Relaxed structures from a DFT study of these cases:
- (cyclopentadienyl)tris(dimethylamido)hafnium adsorbed on a full inhibitor layer of CF3COOH (bound by CF3COOH + OH* → C2O2F3* + H2O; 4.2 per nm²) on amorphous HfO2 with 6.7 OH per nm²
- the reaction [C2F3O2]* + HfCp(NMe2)3 → NMe2* + [C2F3O2]Hf(C5H5)(NMe2)2* (HfCp(NMe2)3 = (cyclopentadienyl)tris(dimethylamido)hafnium) at a full inhibitor layer of CF3COOH (bound by CF3COOH + OH* → C2O2F3* + H2O; 4.2 per nm²) on amorphous HfO2 with 6.7 OH per nm²
- the reaction O-H* + HfCp(NMe2)3 → O-Hf(C5H5)(NMe2)2* + HNMe2 (HfCp(NMe2)3 = (cyclopentadienyl)tris(dimethylamido)hafnium) at a full inhibitor layer of CF3COOH (bound by CF3COOH + OH* → C2O2F3* + H2O; 4.2 per nm²) on amorphous HfO2 with 6.7 OH per nm²
- (cyclopentadienyl)tris(dimethylamido)hafnium adsorbed on a full inhibitor layer of CF3COOH (bound by CF3COOH + OH* → C2O2F3* + H2O; 4.2 per nm²), less one molecule per cell, on amorphous HfO2 with 6.7 OH per nm²
- the reaction O-H* + HfCp(NMe2)3 → O-Hf(C5H5)(NMe2)2* + HNMe2 (HfCp(NMe2)3 = (cyclopentadienyl)tris(dimethylamido)hafnium) at a full inhibitor layer of CF3COOH (bound by CF3COOH + OH* → C2O2F3* + H2O; 4.2 per nm²), less one molecule per cell, on amorphous HfO2 with 6.7 OH per nm²
- the reaction [C2F3O2]* + HfCp(NMe2)3 → NMe2* + [C2F3O2]Hf(C5H5)(NMe2)2* (HfCp(NMe2)3 = (cyclopentadienyl)tris(dimethylamido)hafnium) at a full inhibitor layer of CF3COOH (bound by CF3COOH + OH* → C2O2F3* + H2O; 4.2 per nm²), less one molecule per cell, on amorphous HfO2 with 6.7 OH per nm²

They can include metastable forms and reference structures, such as a clean host or a free molecule. Learned potentials proposed many of the starting structures, and made any amorphous part.

A slab (C19F15H25Hf29N2O68), relaxed in r2SCAN+rVV10 with the first 49 atoms held:
158
Lattice="11.0452 0 0 -0.3012 10.8186 0 0 0 32.5" pbc="T T F"
H 3.936 6.808 6
O 4.147 7.473 6.655
H 0.503 1.544 7.021
H 2.618 3.776 7.005
O 1.034 0.885 7.479
O 1.971 3.436 7.627
H 6.892 8.544 7.691
O 1.544 9.102 7.869
O 9.528 8.735 8.066
Hf 3.057 7.979 8.209
H 4.377 10.627 8.22
O 2.018 6.307 8.3
O 4.565 9.685 8.312
O 6.901 8.257 8.61
Hf -0.088 9.996 8.559
O 10.165 4.413 8.75
Hf 2.333 1.742 8.914
O 4.261 1.958 8.916
Hf 1.026 4.792 8.981
H 6.879 6.044 8.958
O 9.872 0.572 9.287
O 6.962 5.309 9.578
O 7.571 2.533 9.751
Hf 8.725 8.243 9.782
O 1.72 0.124 9.932
Hf 5.617 9.168 10.042
O 1.548 3.061 10.13
Hf 8.717 4.309 10.109
O 3.958 7.954 10.117
Hf 5.618 2.347 10.356
O 9.403 6.454 10.389
O 10.53 9.066 10.431
O 5.564 0.263 10.567
Hf 8.797 1.012 10.78
O 7.66 9.826 10.836
O 0.983 5.385 10.872
O 5.046 4.194 10.951
O 6.887 7.56 10.973
O 9.74 2.813 11.216
Hf 6.206 5.764 11.69
O 1.466 8.172 11.661
Hf 0.733 10.249 11.7
Hf -0.152 6.857 11.828
Hf 0.517 3.438 11.92
O 7.726 4.499 11.956
O 4.279 2.079 12.061
O 6.846 1.814 12.203
Hf 3.387 7.977 12.179
O 5.192 9.052 12.168
O 9.999 0.138 12.195
O 1.021 1.486 12.315
O 4.154 6.126 12.356
O 10.312 5.039 12.637
O 2.832 10.17 12.604
Hf 5.169 0.301 12.695
Hf 4.018 3.97 12.757
O 9.406 8.083 12.776
Hf 7.37 8.748 12.764
O 2.052 4.078 13.216
O 6.738 6.931 13.431
Hf 7.451 3.194 13.566
O 5.767 4.355 13.59
O 6.635 10.468 13.634
O 0.444 9.884 13.671
Hf 10.734 1.039 13.906
O 0.443 6.824 13.956
O 8.82 1.725 14.116
O -0.049 3.101 14.133
O 2.984 8.088 14.303
O 8.279 4.84 14.601
Hf 10.291 5.073 14.647
O 4.356 0.294 14.678
O 3.786 3.12 14.746
Hf 10.18 8.576 14.718
Hf 2.225 10.032 14.691
O 7.984 8.738 14.836
O 1.507 1.164 14.974
O 6.536 1.983 15.085
Hf 1.81 3.194 15.089
Hf 7.591 6.687 15.244
Hf 7.989 0.25 15.273
H 5.681 5.144 15.253
O 9.642 10.529 15.298
O 9.603 6.796 15.613
Hf 1.858 6.863 15.59
O 0.961 4.917 15.78
O 0.937 8.713 15.789
Hf 4.799 1.875 15.904
O 6.035 5.65 16.024
O 3.405 5.799 16.205
O 9.465 3.629 16.606
O 8.508 1.594 16.904
O 6.532 10.304 16.945
O 2.52 10.673 16.896
O 2.755 2.083 17.026
C 8.867 2.76 17.242
O 7.517 7.546 17.217
C 2.291 0.914 17.252
O 5.099 3.47 17.276
F 0.22 1.924 17.569
Hf 4.681 5.525 17.667
O 5.252 0.829 17.759
O 1.664 7.234 17.753
F -0.006 10.594 17.893
C 5.853 10.797 17.877
C 0.965 0.899 18.041
H 4.99 3.144 18.183
C 7.391 6.998 18.333
O 3.781 7.325 18.517
C 2.544 7.564 18.574
C 8.521 3.038 18.733
O 6.454 6.265 18.7
F 9.675 6.728 18.772
H 1.65 3.981 18.945
H 0.35 5.168 18.865
F 7.241 2.709 19.006
F 8.687 4.314 19.066
F 1.178 1.116 19.338
O 4.168 4.676 19.349
C 8.569 7.261 19.305
C 6.165 10.344 19.322
F 8.789 8.569 19.447
F 6.098 9.008 19.417
F 9.296 2.29 19.533
C 0.895 4.503 19.545
F 2.632 9.724 19.484
F 7.392 10.746 19.649
C 2.113 8.497 19.734
F 0.792 8.617 19.811
H 0.187 3.749 19.915
H 3.529 1.576 20.12
F 5.605 0.041 20.189
F 8.357 6.729 20.505
N 1.526 5.233 20.63
H 5.546 6.708 20.881
F 2.585 8.11 20.911
H -0.072 6.562 21.022
C 3.498 2.061 21.083
Hf 3.4 4.591 21.142
H 1.316 2.221 21.513
H 5.659 2.374 21.538
C 0.557 5.822 21.528
C 2.337 2.398 21.813
C 4.626 2.481 21.833
C 5.229 6.94 21.898
H 4.933 7.999 21.923
H -0.119 5.063 21.956
N 4.143 6.074 22.313
H 1.063 6.332 22.351
H 6.104 6.827 22.556
C 2.747 3.015 23.021
C 4.159 3.06 23.035
C 3.744 6.356 23.672
H 2.087 3.385 23.792
H 4.773 3.489 23.812
H 3.378 7.388 23.771
H 2.938 5.693 23.994
H 4.58 6.238 24.38

A slab (C10F15H9Hf28O68), relaxed in r2SCAN+rVV10 with the first 49 atoms held:
130
Lattice="11.0452 0 0 -0.3012 10.8186 0 0 0 27.5" pbc="T T F"
H 3.936 6.808 6
O 4.147 7.473 6.655
H 0.503 1.544 7.021
H 2.618 3.776 7.005
O 1.034 0.885 7.479
O 1.971 3.436 7.627
H 6.892 8.544 7.691
O 1.544 9.102 7.869
O 9.528 8.735 8.066
Hf 3.057 7.979 8.209
H 4.377 10.627 8.22
O 2.018 6.307 8.3
O 4.565 9.685 8.312
O 6.901 8.257 8.61
Hf -0.088 9.996 8.559
O 10.165 4.413 8.75
Hf 2.333 1.742 8.914
O 4.261 1.958 8.916
Hf 1.026 4.792 8.981
H 6.879 6.044 8.958
O 9.872 0.572 9.287
O 6.962 5.309 9.578
O 7.571 2.533 9.751
Hf 8.725 8.243 9.782
O 1.72 0.124 9.932
Hf 5.617 9.168 10.042
O 1.548 3.061 10.13
Hf 8.717 4.309 10.109
O 3.958 7.954 10.117
Hf 5.618 2.347 10.356
O 9.403 6.454 10.389
O 10.53 9.066 10.431
O 5.564 0.263 10.567
Hf 8.797 1.012 10.78
O 7.66 9.826 10.836
O 0.983 5.385 10.872
O 5.046 4.194 10.951
O 6.887 7.56 10.973
O 9.74 2.813 11.215
Hf 6.206 5.764 11.69
O 1.466 8.172 11.661
Hf 0.733 10.249 11.7
Hf -0.152 6.857 11.828
Hf 0.517 3.438 11.92
O 7.726 4.499 11.956
O 4.279 2.079 12.061
O 6.846 1.814 12.203
Hf 3.387 7.977 12.179
O 5.192 9.052 12.168
O 10.009 0.184 12.205
O 4.161 6.135 12.345
O 1.058 1.488 12.357
O 10.313 5.039 12.643
O 2.824 10.186 12.587
Hf 5.181 0.317 12.698
Hf 4.026 3.968 12.742
O 9.374 8.115 12.775
Hf 7.352 8.718 12.792
O 2.079 4.091 13.182
O 6.747 6.888 13.453
Hf 7.441 3.181 13.567
O 5.778 4.394 13.558
O 0.423 9.909 13.687
O 6.65 10.46 13.665
Hf 10.76 1.044 13.937
O 0.372 6.871 13.941
O -0.015 3.099 14.112
O 8.835 1.766 14.159
O 2.903 8.11 14.222
O 4.328 0.281 14.656
O 3.87 3.079 14.707
O 8.274 4.781 14.663
Hf 10.284 5.06 14.653
Hf 10.095 8.595 14.733
Hf 2.233 10.032 14.67
O 7.911 8.657 14.9
O 6.44 1.992 14.994
H 5.772 4.972 14.991
Hf 1.862 3.226 15.061
O 1.574 1.18 15.151
Hf 7.919 0.342 15.296
Hf 7.537 6.621 15.301
O 9.572 10.548 15.265
Hf 1.773 6.942 15.501
O 9.547 6.775 15.636
O 1.015 4.979 15.672
O 3.457 5.917 15.846
O 0.827 8.723 15.809
O 5.988 5.382 15.902
Hf 4.722 1.768 15.973
O 9.955 3.62 16.539
O 3.091 9.455 16.704
O 6.243 0.218 16.858
O 8.485 1.938 16.887
O 3.02 3.207 16.964
C 9.512 2.625 17.127
Hf 4.396 4.955 17.161
H 6.498 3.2 17.318
O 5.535 3.15 17.392
O 7.233 7.179 17.399
O 7.837 10.091 17.399
O 3.622 0.688 17.551
C 3.068 10.279 17.637
O 1.438 6.809 17.666
C 6.752 10.555 17.733
H 2.619 2.869 17.776
F 10.486 0.838 18.378
C 10.319 2.157 18.373
F 0.504 2.724 18.405
C 6.671 6.722 18.409
O 5.571 6.113 18.48
O 2.941 5.45 18.643
C 1.837 6.056 18.565
F 1.253 9.674 18.982
C 2.587 9.759 19.014
C 6.338 10.574 19.212
F 10.694 5.514 19.255
F 3.082 8.54 19.269
F 5.578 9.48 19.442
F 5.92 0.837 19.501
F 9.68 2.513 19.495
C 0.85 5.85 19.74
F 8.396 7.739 19.702
C 7.427 6.838 19.757
F 7.968 5.631 20.008
F 7.394 10.528 20.007
F 2.935 10.574 20.006
F 0.723 6.987 20.431
F 1.255 4.89 20.567
F 6.6 7.141 20.754

A slab (C21F15H32Hf29N3O68), relaxed in r2SCAN+rVV10 with the first 49 atoms held:
168
Lattice="11.0452 0 0 -0.3012 10.8186 0 0 0 32.5" pbc="T T F"
H 3.936 6.808 6
O 4.147 7.473 6.655
H 0.503 1.544 7.021
H 2.618 3.776 7.005
O 1.034 0.885 7.479
O 1.971 3.436 7.627
H 6.892 8.544 7.691
O 1.544 9.102 7.869
O 9.528 8.735 8.066
Hf 3.057 7.979 8.209
H 4.377 10.627 8.22
O 2.018 6.307 8.3
O 4.565 9.685 8.312
O 6.901 8.257 8.61
Hf -0.088 9.996 8.559
O 10.165 4.413 8.75
Hf 2.333 1.742 8.914
O 4.261 1.958 8.916
Hf 1.026 4.792 8.981
H 6.879 6.044 8.958
O 9.872 0.572 9.287
O 6.962 5.309 9.578
O 7.571 2.533 9.751
Hf 8.725 8.243 9.782
O 1.72 0.124 9.932
Hf 5.617 9.168 10.042
O 1.548 3.061 10.13
Hf 8.717 4.309 10.109
O 3.958 7.954 10.117
Hf 5.618 2.347 10.356
O 9.403 6.454 10.389
O 10.53 9.066 10.431
O 5.564 0.263 10.567
Hf 8.797 1.012 10.78
O 7.66 9.826 10.836
O 0.983 5.385 10.872
O 5.046 4.194 10.951
O 6.887 7.56 10.973
O 9.74 2.813 11.216
Hf 6.206 5.764 11.69
O 1.466 8.172 11.661
Hf 0.733 10.249 11.7
Hf -0.152 6.857 11.828
Hf 0.517 3.438 11.92
O 7.726 4.499 11.956
O 4.279 2.079 12.061
O 6.846 1.814 12.203
Hf 3.387 7.977 12.179
O 5.192 9.052 12.168
O 10.013 0.171 12.199
O 1.049 1.481 12.343
O 4.164 6.136 12.363
O 10.272 5.052 12.594
O 2.846 10.164 12.608
Hf 5.195 0.325 12.702
Hf 4.004 3.961 12.747
O 9.356 8.123 12.751
Hf 7.347 8.711 12.79
O 2.05 4.072 13.196
O 6.78 6.86 13.441
Hf 7.452 3.197 13.569
O 5.774 4.374 13.566
O 0.432 9.89 13.681
O 6.654 10.459 13.675
Hf 10.75 1.038 13.918
O 0.365 6.901 13.912
O 8.819 1.724 14.13
O -0.063 3.116 14.072
O 2.895 8.042 14.278
Hf 10.341 5.138 14.563
O 4.365 0.327 14.668
O 3.81 3.104 14.696
Hf 10.081 8.592 14.703
Hf 2.257 10.053 14.656
O 8.334 4.715 14.783
O 7.889 8.644 14.904
O 6.507 2.021 15.03
O 1.622 1.112 15.065
Hf 1.788 3.171 15.129
H 5.596 5.116 15.08
O 9.564 10.526 15.245
Hf 7.924 0.331 15.293
Hf 7.523 6.592 15.301
O 1.051 5.031 15.613
O 9.547 6.791 15.573
Hf 1.749 7.007 15.645
O 0.786 8.735 15.847
O 5.803 5.612 15.922
Hf 4.748 1.876 15.967
O 0.071 2.681 16.66
O 3.04 9.57 16.698
O 3.198 6.316 16.794
O 9.066 1.789 16.909
O 6.36 0.423 16.953
O 3.039 3.263 16.955
H 6.579 3.37 17.114
C 10.276 1.923 17.189
O 5.637 3.261 17.289
O 7.466 7.199 17.408
F 9.679 4.876 17.481
Hf 4.402 5.015 17.528
O 3.719 0.783 17.553
O 7.813 10.131 17.645
C 3.129 10.387 17.63
H 2.647 2.888 17.755
O 0.594 6.74 17.767
C 7.166 0.044 17.886
F 10.53 10.575 18.027
C 10.822 1.047 18.353
C 6.816 6.948 18.436
O 5.828 6.2 18.585
F 1.046 1.384 18.674
C 10.061 5.179 18.72
C 0.076 6.322 18.786
H 1.815 4.432 18.962
F 1.668 9.179 19.047
C 2.843 9.809 19.031
F 7.248 1.991 19.218
C 6.959 0.684 19.282
F 10.544 4.062 19.291
F 3.794 8.916 19.347
N 3.847 4.507 19.438
F 8.948 5.508 19.401
F 10.084 1.2 19.463
F 5.686 0.562 19.682
C 7.217 7.675 19.742
F 8.435 8.196 19.696
C 2.489 4.169 19.779
H 2.37 3.091 19.982
O 0.304 6.692 19.984
F 6.326 8.659 19.953
F 2.821 10.755 19.976
H 5.811 4.245 20.142
F 7.744 0.143 20.207
C 4.78 4.101 20.468
H 4.658 3.035 20.712
H 2.122 4.693 20.676
F 7.142 6.849 20.796
H 3.455 6.769 20.909
H 0.135 9.517 21.037
H 9.488 9.941 21.206
H 4.651 4.675 21.397
H 2.582 9.209 21.654
H 9.366 4.093 21.799
H 9.102 5.842 21.76
C 10.361 9.584 21.762
C 2.994 7.024 21.854
Hf 0.479 6.92 22.033
C 2.521 8.306 22.238
C 9.441 5.015 22.389
N 10.095 8.295 22.38
H 10.631 10.35 22.505
H 8.06 8.665 22.773
H 2.95 5.081 22.931
N 10.802 5.24 22.868
C 2.728 6.137 22.92
H 0.153 3.199 23.193
H 8.736 4.942 23.229
C 8.978 8.356 23.293
C 1.972 8.207 23.539
C 0.172 4.158 23.729
H 8.798 7.382 23.748
C 2.089 6.863 23.955
H 1.18 4.314 24.107
H 1.524 9.014 24.1
H 9.155 9.083 24.099
H 10.539 4.062 24.589
H 1.742 6.46 24.895

A slab (C21F15H32Hf29N3O68), relaxed in r2SCAN+rVV10 with the first 49 atoms held:
168
Lattice="11.0452 0 0 -0.3012 10.8186 0 0 0 32.5" pbc="T T F"
H 3.936 6.808 6
O 4.147 7.473 6.655
H 0.503 1.544 7.021
H 2.618 3.776 7.005
O 1.034 0.885 7.479
O 1.971 3.436 7.627
H 6.892 8.544 7.691
O 1.544 9.102 7.869
O 9.528 8.735 8.066
Hf 3.057 7.979 8.209
H 4.377 10.627 8.22
O 2.018 6.307 8.3
O 4.565 9.685 8.312
O 6.901 8.257 8.61
Hf -0.088 9.996 8.559
O 10.165 4.413 8.75
Hf 2.333 1.742 8.914
O 4.261 1.958 8.916
Hf 1.026 4.792 8.981
H 6.879 6.044 8.958
O 9.872 0.572 9.287
O 6.962 5.309 9.578
O 7.571 2.533 9.751
Hf 8.725 8.243 9.782
O 1.72 0.124 9.932
Hf 5.617 9.168 10.042
O 1.548 3.061 10.13
Hf 8.717 4.309 10.109
O 3.958 7.954 10.117
Hf 5.618 2.347 10.356
O 9.403 6.454 10.389
O 10.53 9.066 10.431
O 5.564 0.263 10.567
Hf 8.797 1.012 10.78
O 7.66 9.826 10.836
O 0.983 5.385 10.872
O 5.046 4.194 10.951
O 6.887 7.56 10.973
O 9.74 2.813 11.216
Hf 6.206 5.764 11.69
O 1.466 8.172 11.661
Hf 0.733 10.249 11.7
Hf -0.152 6.857 11.828
Hf 0.517 3.438 11.92
O 7.726 4.499 11.956
O 4.279 2.079 12.061
O 6.846 1.814 12.203
Hf 3.387 7.977 12.179
O 5.192 9.052 12.168
O 10.014 0.17 12.199
O 1.049 1.481 12.343
O 4.164 6.136 12.362
O 10.273 5.052 12.594
O 2.847 10.165 12.608
Hf 5.195 0.326 12.701
Hf 4.004 3.961 12.747
O 9.356 8.123 12.751
Hf 7.347 8.711 12.79
O 2.05 4.071 13.196
O 6.779 6.86 13.441
Hf 7.453 3.198 13.568
O 5.775 4.374 13.565
O 0.433 9.889 13.68
O 6.655 10.459 13.676
Hf 10.751 1.038 13.918
O 0.365 6.902 13.912
O 8.819 1.724 14.127
O -0.064 3.115 14.077
O 2.895 8.042 14.277
Hf 10.342 5.14 14.563
O 4.367 0.329 14.667
O 3.811 3.104 14.696
Hf 10.081 8.592 14.703
Hf 2.258 10.055 14.656
O 8.335 4.716 14.783
O 7.89 8.643 14.904
O 6.51 2.023 15.032
O 1.624 1.111 15.063
Hf 1.788 3.172 15.13
H 5.596 5.116 15.08
O 9.564 10.526 15.243
Hf 7.925 0.333 15.292
Hf 7.523 6.592 15.301
O 1.053 5.034 15.612
O 9.548 6.79 15.575
Hf 1.751 7.009 15.645
O 0.787 8.735 15.848
O 5.804 5.612 15.922
Hf 4.75 1.878 15.967
O 0.097 2.682 16.672
O 3.041 9.57 16.696
O 3.199 6.319 16.797
O 9.087 1.796 16.905
O 6.363 0.425 16.953
O 3.043 3.265 16.955
H 6.581 3.373 17.116
C 10.295 1.925 17.194
O 5.639 3.263 17.291
O 7.462 7.204 17.406
O 3.72 0.784 17.549
F 9.68 4.864 17.476
Hf 4.403 5.017 17.528
O 7.822 10.141 17.644
C 3.133 10.388 17.627
H 2.649 2.89 17.754
O 0.587 6.737 17.773
C 7.172 0.051 17.886
F 10.544 10.575 18.027
C 10.831 1.045 18.359
C 6.817 6.95 18.436
O 5.83 6.201 18.588
F 1.051 1.383 18.693
C 10.053 5.172 18.717
C 0.063 6.319 18.788
H 1.814 4.439 18.955
C 2.857 9.811 19.03
F 1.688 9.168 19.053
F 7.262 2 19.214
C 6.966 0.694 19.28
F 10.539 4.059 19.294
F 3.818 8.928 19.344
N 3.845 4.509 19.437
F 8.934 5.494 19.391
F 10.084 1.192 19.464
F 5.692 0.58 19.678
C 7.224 7.676 19.741
F 8.444 8.193 19.691
C 2.485 4.176 19.775
H 2.362 3.099 19.977
O 0.282 6.69 19.989
F 6.338 8.663 19.956
F 2.828 10.757 19.974
H 5.808 4.22 20.131
F 7.745 0.151 20.208
C 4.777 4.099 20.466
H 4.637 3.038 20.722
H 2.117 4.702 20.669
F 7.151 6.851 20.796
H 3.438 6.762 20.887
H 0.125 9.539 21.053
H 9.477 9.953 21.236
H 4.664 4.685 21.39
H 2.577 9.203 21.643
H 9.372 4.09 21.802
H 9.097 5.838 21.763
C 2.986 7.017 21.837
C 10.355 9.596 21.784
Hf 0.475 6.92 22.036
C 2.521 8.3 22.226
C 9.439 5.012 22.393
N 10.098 8.301 22.393
H 10.625 10.357 22.532
H 8.064 8.66 22.798
H 2.946 5.073 22.912
N 10.797 5.244 22.878
C 2.728 6.13 22.904
H 0.151 3.205 23.205
H 8.731 4.935 23.23
C 8.985 8.351 23.311
C 1.983 8.202 23.532
C 0.168 4.164 23.741
H 8.812 7.374 23.763
C 2.099 6.857 23.946
H 1.176 4.323 24.117
H 1.543 9.008 24.098
H 9.164 9.074 24.121
H 10.537 4.065 24.601
H 1.761 6.455 24.889

A slab (C19F12H33Hf29N3O67), relaxed in r2SCAN+rVV10 with the first 49 atoms held:
163
Lattice="11.0452 0 0 -0.3012 10.8186 0 0 0 32.5" pbc="T T F"
H 3.936 6.808 6
O 4.147 7.473 6.655
H 0.503 1.544 7.021
H 2.618 3.776 7.005
O 1.034 0.885 7.479
O 1.971 3.436 7.627
H 6.892 8.544 7.691
O 1.544 9.102 7.869
O 9.528 8.735 8.066
Hf 3.057 7.979 8.209
H 4.377 10.627 8.22
O 2.018 6.307 8.3
O 4.565 9.685 8.312
O 6.901 8.257 8.61
Hf -0.088 9.996 8.559
O 10.165 4.413 8.75
Hf 2.333 1.742 8.914
O 4.261 1.958 8.916
Hf 1.026 4.792 8.981
H 6.879 6.044 8.958
O 9.872 0.572 9.287
O 6.962 5.309 9.578
O 7.571 2.533 9.751
Hf 8.725 8.243 9.782
O 1.72 0.124 9.932
Hf 5.617 9.168 10.042
O 1.548 3.061 10.13
Hf 8.717 4.309 10.109
O 3.958 7.954 10.117
Hf 5.618 2.347 10.356
O 9.403 6.454 10.389
O 10.53 9.066 10.431
O 5.564 0.263 10.567
Hf 8.797 1.012 10.78
O 7.66 9.826 10.836
O 0.983 5.385 10.872
O 5.046 4.194 10.951
O 6.887 7.56 10.973
O 9.74 2.813 11.216
Hf 6.206 5.764 11.69
O 1.466 8.172 11.661
Hf 0.733 10.249 11.7
Hf -0.152 6.857 11.828
Hf 0.517 3.438 11.92
O 7.726 4.499 11.956
O 4.279 2.079 12.061
O 6.846 1.814 12.203
Hf 3.387 7.977 12.179
O 5.192 9.052 12.168
O 9.997 0.192 12.229
O 1.034 1.489 12.358
O 4.177 6.13 12.362
O 10.275 5.048 12.581
O 2.816 10.173 12.57
Hf 5.18 0.31 12.683
Hf 4.034 3.954 12.781
O 9.368 8.111 12.786
Hf 7.35 8.711 12.789
O 2.087 4.069 13.227
Hf 7.483 3.174 13.55
O 6.794 6.855 13.462
O 5.803 4.371 13.57
O 6.661 10.462 13.602
O 0.415 9.901 13.689
O 0.396 6.861 13.91
Hf 10.762 1.056 13.984
O -0.031 3.135 14.079
O 8.84 1.756 14.165
O 2.892 8.09 14.214
O 4.329 0.262 14.618
Hf 10.33 5.118 14.557
Hf 10.092 8.604 14.724
Hf 2.231 10.032 14.661
O 3.875 3.096 14.815
O 8.358 4.7 14.774
O 7.871 8.658 14.946
O 6.489 2 14.979
H 5.789 4.933 14.971
O 1.64 1.145 15.071
Hf 1.834 3.187 15.132
Hf 7.896 0.301 15.269
Hf 7.546 6.59 15.318
O 9.548 10.504 15.28
Hf 1.775 6.929 15.51
O 9.553 6.79 15.59
O 0.952 4.98 15.694
O 0.821 8.703 15.816
O 5.992 5.342 15.892
O 3.445 5.915 15.855
Hf 4.828 1.689 15.969
O 10.686 2.323 16.523
O 6.331 0.116 16.643
O 3.106 9.39 16.688
O 8.565 1.678 16.929
O 2.894 3.259 17.049
C 9.576 2.41 17.066
Hf 4.392 4.888 17.131
O 7.275 7.125 17.43
H 5.992 10.331 17.389
O 3.745 0.615 17.52
O 5.464 3.071 17.453
H 6.425 3.125 17.537
F 9.912 4.736 17.492
C 3.394 10.182 17.598
H 10.221 10.652 17.578
O 1.445 6.792 17.708
H 2.477 2.968 17.871
C 9.372 3.621 18.02
F 8.058 3.894 18.21
H 1.083 1.278 18.418
C 6.729 6.617 18.43
O 5.691 5.919 18.489
C 1.948 6.124 18.618
H 8.914 10.018 18.599
C 9.976 10.277 18.579
O 3.077 5.559 18.656
F 5.061 8.995 18.734
H 10.545 9.341 18.712
H 7.505 1.15 18.908
C 3.832 9.558 18.944
F 9.922 3.438 19.215
F 3.015 8.588 19.348
C 0.913 0.891 19.438
H 1.631 0.067 19.585
N 10.593 0.439 19.599
F 8.395 7.744 19.717
F -0.128 6.33 19.785
C 7.405 6.862 19.807
C 1.131 5.927 19.917
F 3.952 10.451 19.908
C 7.409 1.068 19.98
H 1.159 1.678 20.155
F 1.133 4.623 20.237
F 7.909 5.71 20.273
H 7.04 9.686 20.323
H 7.441 3.19 20.641
F 6.507 7.308 20.692
C 7.029 10.686 20.722
C 7.388 2.144 20.896
F 1.693 6.603 20.926
H -0.089 9.001 20.935
Hf 9.559 0.818 21.335
C 10.757 8.948 22.006
C 7.248 0.2 22.097
H 8.931 3.937 22.105
C 7.288 1.608 22.203
H 10.583 4.546 22.208
H 10.196 8.018 22.196
N 10.407 2.441 22.255
H 1.4 3.001 22.427
H 0.677 8.849 22.526
N 10.036 10.118 22.451
C 9.901 3.762 22.565
H 1.072 1.273 22.672
C 0.684 2.278 22.846
H 6.884 10.316 22.914
H 7.265 2.177 23.121
H 9.796 3.905 23.652
H 0.656 2.444 23.934
C 9.773 10.069 23.873
H 9.554 0.155 24.206
H 9.152 9.203 24.153
H 10.707 10 24.451
